Relaxed point defects in Sr4Bi2O (I4/mmm)

Each is one defect in a periodic cell, named by the atoms that it adds and removes. Nearby atoms may have rearranged, and its site needn't be the most stable one. Unless it was free, the lattice is the bulk crystal's, which may come from another functional.

One interstitial H atom (Bi16HO8Sr32, charge +1), relaxed in r2SCAN:
57
Lattice="-10.0477 0 0 0 -10.0477 0 -5.0238 -5.0238 17.5553" pbc="T T T"
Sr -5.025 -7.538 0.005
Sr -0.001 -7.526 0.003
Sr -7.535 -5.024 0.006
Sr -2.514 -5.024 0.005
Sr -10.048 -2.526 0.013
Sr -5.024 -2.516 0.008
Sr -7.524 -0.005 0.012
Sr -2.524 -0.005 0.005
O -10.048 -10.048 0.232
Bi -7.525 -7.528 2.453
Bi -2.522 -7.528 2.454
Bi -7.522 -2.529 2.451
Bi -2.524 -2.526 2.455
Sr -10.046 -10.056 2.746
Sr -5.023 -10.054 3.029
Sr -10.046 -5.026 3.034
Sr -5.023 -5.027 3.057
Sr -7.477 -7.482 5.908
Sr -2.56 -7.485 5.907
Sr -7.484 -2.562 5.901
Sr -2.562 -2.567 5.904
Bi -10.049 -10.045 6.25
Bi -5.025 -10.047 6.355
Bi -10.043 -5.027 6.351
Bi -5.02 -5.028 6.378
H -10.043 -10.047 8.188
O -7.542 -7.545 8.55
O -2.505 -7.544 8.542
O -7.54 -2.508 8.536
O -2.504 -2.507 8.537
Sr -7.491 -10.051 8.757
Sr -2.555 -10.05 8.756
Sr -10.047 -7.494 8.757
Sr -5.023 -7.536 8.755
Sr -7.534 -5.026 8.757
Sr -2.512 -5.025 8.757
Sr -10.046 -2.559 8.759
Sr -5.022 -2.516 8.758
Bi -10.039 -10.058 11.176
Bi -5.019 -10.052 11.226
Bi -10.046 -5.026 11.227
Bi -5.018 -5.024 11.186
Sr -12.552 -12.562 11.83
Sr -7.532 -12.564 11.832
Sr -12.553 -7.541 11.835
Sr -7.534 -7.542 11.831
Sr -5.025 -5.025 14.558
Sr -5.025 -10.051 14.702
Sr -10.046 -10.049 14.718
Sr -10.046 -5.027 14.699
Bi -12.584 -7.515 15.144
Bi -7.513 -7.518 15.141
Bi -12.582 -12.584 15.154
Bi -7.518 -12.58 15.154
O -10.049 -10.052 17.317
O -5.025 -10.051 17.401
O -10.049 -5.026 17.403

One interstitial H atom (Bi16HO8Sr32, charge -1), relaxed in r2SCAN:
57
Lattice="-10.0477 0 0 0 -10.0477 0 -5.0238 -5.0238 17.5553" pbc="T T T"
Sr -7.533 -5.025 0.004
Bi -2.504 -7.636 2.294
Bi -2.5 -2.417 2.3
Bi -7.538 -7.519 2.426
Bi -7.535 -2.537 2.432
Sr -5.017 -10.048 2.942
Sr -10.044 -10.054 2.968
Sr -10.325 -5.025 3.124
Sr -4.74 -5.025 3.119
H -2.515 -5.026 4.381
Sr -2.518 -7.252 5.649
Sr -2.518 -2.792 5.647
Sr -7.534 -7.532 5.807
Sr -7.54 -2.51 5.817
Bi -10.07 -10.041 6.35
Bi -5.003 -10.042 6.337
Bi -9.954 -5.022 6.477
Bi -5.126 -5.023 6.47
Sr -10.055 -12.549 8.848
Sr -5.019 -12.549 8.848
Sr -7.534 -10.046 8.834
Sr -2.514 -10.048 8.764
Sr -10.053 -7.546 8.845
Sr -5.018 -7.546 8.847
Sr -12.56 -5.023 8.916
Sr -7.536 -5.024 8.917
O -7.537 -12.544 8.994
O -7.537 -7.549 9.013
O -12.561 -12.563 9.063
O -12.559 -7.532 9.066
Bi -5.021 -10.051 11.232
Bi -10.047 -10.05 11.228
Bi -10.043 -5.02 11.268
Bi -5.023 -5.021 11.269
Sr -12.557 -12.532 11.69
Sr -7.53 -12.542 11.691
Sr -12.557 -7.563 11.69
Sr -7.531 -7.553 11.694
Sr -10.075 -10.047 14.635
Sr -4.996 -10.047 14.638
Sr -10.067 -5.027 14.634
Sr -5.006 -5.026 14.634
Bi -12.553 -12.557 15.095
Bi -7.539 -12.563 15.057
Bi -12.554 -7.538 15.092
Bi -7.539 -7.535 15.056
O -5.024 -10.05 17.259
O -10.039 -10.048 17.275
O -5.006 -5.024 17.307
Sr -7.532 -10.046 17.408
O -10.058 -5.024 17.353
Sr -7.531 -5.027 17.41
Sr -10.056 -12.553 17.481
Sr -5.009 -12.557 17.476
Sr -10.055 -7.543 17.479
Sr -5.009 -7.542 17.474
Sr -12.557 -5.024 17.489

One interstitial H atom (Bi16HO8Sr32, charge -3), relaxed in r2SCAN:
57
Lattice="-10.0477 0 0 0 -10.0477 0 -5.0238 -5.0238 17.5553" pbc="T T T"
Sr -7.536 -5.027 -0.001
Bi -2.546 -7.642 2.265
Bi -2.46 -2.417 2.26
Bi -7.507 -7.521 2.383
Bi -7.559 -2.541 2.384
Sr -4.98 -10.15 3.042
Sr -10.083 -9.952 3.056
Sr -10.302 -5.107 3.178
Sr -4.765 -4.946 3.174
H -2.516 -5.027 4.384
Sr -2.436 -7.279 5.594
Sr -2.595 -2.765 5.594
Sr -7.634 -7.492 5.727
Sr -7.439 -2.549 5.718
Bi -10.075 -10.069 6.388
Bi -5.005 -10.016 6.386
Bi -5.128 -5.058 6.506
Bi -9.952 -4.974 6.512
Sr -10.046 -12.546 8.843
Sr -7.534 -10.046 8.816
Sr -2.511 -10.049 8.772
Sr -5.019 -7.544 8.837
Sr -5.019 -12.554 8.86
Sr -10.051 -7.543 8.86
Sr -12.557 -5.021 8.901
Sr -7.534 -5.024 8.912
O -12.565 -12.562 9.123
O -7.523 -12.54 9.108
O -7.546 -7.552 9.098
O -12.552 -7.532 9.119
Bi -10.048 -10.047 11.249
Bi -5.017 -10.048 11.243
Bi -10.048 -5.025 11.276
Bi -5.018 -5.024 11.277
Sr -12.55 -12.536 11.679
Sr -7.534 -12.536 11.679
Sr -12.559 -7.556 11.679
Sr -7.531 -7.557 11.677
Sr -5.001 -10.042 14.649
Sr -10.069 -10.052 14.651
Sr -10.069 -5.022 14.651
Sr -5.002 -5.027 14.651
Bi -7.538 -12.557 15.048
Bi -7.539 -7.54 15.05
Bi -12.559 -12.556 15.081
Bi -12.558 -7.54 15.079
O -5.025 -10.057 17.203
O -10.043 -10.044 17.216
O -10.063 -5.037 17.234
O -5.005 -5.016 17.218
Sr -7.533 -10.047 17.421
Sr -7.534 -5.026 17.41
Sr -10.057 -12.557 17.488
Sr -5.018 -12.558 17.46
Sr -10.054 -7.542 17.464
Sr -5.011 -7.536 17.478
Sr -12.558 -5.024 17.508

One interstitial H atom (Bi16HO8Sr32, charge -2, atomic moments summing to 0.2 μB), relaxed in r2SCAN:
57
Lattice="-10.0477 0 0 0 -10.0477 0 -5.0238 -5.0238 17.5553" pbc="T T T"
Bi -2.537 -7.638 2.278
Bi -2.476 -2.42 2.278
Bi -7.511 -7.525 2.395
Bi -7.551 -2.532 2.395
Sr -5 -10.107 3.02
Sr -10.063 -9.992 3.024
Sr -10.319 -5.08 3.159
Sr -4.748 -4.975 3.157
H -2.515 -5.027 4.385
Sr -2.461 -7.261 5.614
Sr -2.565 -2.784 5.615
Sr -7.595 -7.512 5.749
Sr -7.481 -2.528 5.751
Bi -10.066 -10.064 6.377
Bi -5.011 -10.024 6.375
Bi -9.953 -4.988 6.495
Bi -5.124 -5.049 6.492
Sr -7.534 -10.046 8.832
Sr -2.511 -10.048 8.772
Sr -5.018 -7.544 8.849
Sr -5.02 -12.553 8.865
Sr -10.049 -12.549 8.853
Sr -10.053 -7.542 8.865
Sr -12.557 -5.022 8.915
Sr -7.535 -5.024 8.922
O -12.563 -12.562 9.101
O -7.53 -12.544 9.082
O -12.556 -7.532 9.102
O -7.542 -7.549 9.08
Bi -10.052 -10.046 11.239
Bi -5.017 -10.048 11.239
Bi -10.05 -5.024 11.269
Bi -5.02 -5.023 11.27
Sr -12.555 -12.534 11.682
Sr -7.534 -12.541 11.684
Sr -12.558 -7.56 11.681
Sr -7.534 -7.552 11.684
Sr -10.071 -10.051 14.648
Sr -4.998 -10.048 14.646
Sr -10.064 -5.024 14.646
Sr -5.006 -5.025 14.645
Bi -12.559 -12.556 15.087
Bi -7.534 -12.558 15.057
Bi -12.557 -7.542 15.086
Bi -7.535 -7.541 15.056
O -5.025 -10.054 17.224
O -10.042 -10.045 17.228
O -5.006 -5.02 17.245
O -10.059 -5.032 17.251
Sr -7.532 -10.047 17.407
Sr -7.534 -5.025 17.402
Sr -10.056 -12.556 17.471
Sr -5.015 -12.557 17.458
Sr -10.052 -7.543 17.46
Sr -5.012 -7.54 17.472
Sr -12.556 -5.023 17.492
Sr -12.559 -10.05 17.552

One interstitial H atom (Bi16HO8Sr32, atomic moments summing to 0.5 μB), relaxed in r2SCAN:
57
Lattice="-10.0477 0 0 0 -10.0477 0 -5.0238 -5.0238 17.5553" pbc="T T T"
Sr -2.509 -5.025 -0.002
O -10.046 -10.05 0.164
Bi -7.516 -7.521 2.432
Bi -2.527 -7.521 2.43
Bi -7.515 -2.534 2.433
Bi -2.527 -2.533 2.433
Sr -10.046 -10.051 2.793
Sr -5.021 -10.051 3.034
Sr -10.045 -5.028 3.033
Sr -5.02 -5.028 3.045
Sr -7.527 -7.53 5.894
Sr -2.518 -7.531 5.892
Sr -7.529 -2.519 5.89
Sr -2.52 -2.522 5.894
Bi -10.048 -10.049 6.156
Bi -5.024 -10.049 6.347
Bi -10.047 -5.026 6.347
Bi -5.024 -5.026 6.357
H -10.046 -10.049 8.596
O -7.543 -7.546 8.566
O -2.503 -7.547 8.562
O -7.543 -2.506 8.562
O -2.504 -2.507 8.563
Sr -10.047 -12.513 8.743
Sr -5.024 -12.543 8.745
Sr -12.511 -10.05 8.741
Sr -7.584 -10.05 8.742
Sr -10.047 -7.587 8.742
Sr -5.022 -7.556 8.744
Sr -12.542 -5.027 8.744
Sr -7.553 -5.025 8.745
Bi -5.02 -10.052 11.214
Bi -10.045 -5.027 11.212
Bi -5.02 -5.027 11.183
Bi -10.044 -10.053 11.343
Sr -12.548 -12.557 11.814
Sr -7.54 -12.556 11.81
Sr -12.548 -7.548 11.816
Sr -7.54 -7.547 11.812
Sr -5.024 -5.025 14.562
Sr -10.048 -10.049 14.744
Sr -5.023 -10.049 14.688
Sr -10.047 -5.026 14.689
Bi -12.581 -12.583 15.138
Bi -7.516 -12.582 15.139
Bi -12.581 -7.517 15.135
Bi -7.515 -7.517 15.137
O -10.047 -10.05 17.322
O -5.024 -10.05 17.379
O -10.047 -5.026 17.379
Sr -10.048 -12.564 17.554
Sr -5.023 -12.554 17.552
Sr -12.561 -10.049 17.553
Sr -10.049 -7.536 17.553
Sr -5.022 -7.546 17.552
Sr -12.551 -5.027 17.552
Sr -7.542 -5.027 17.552
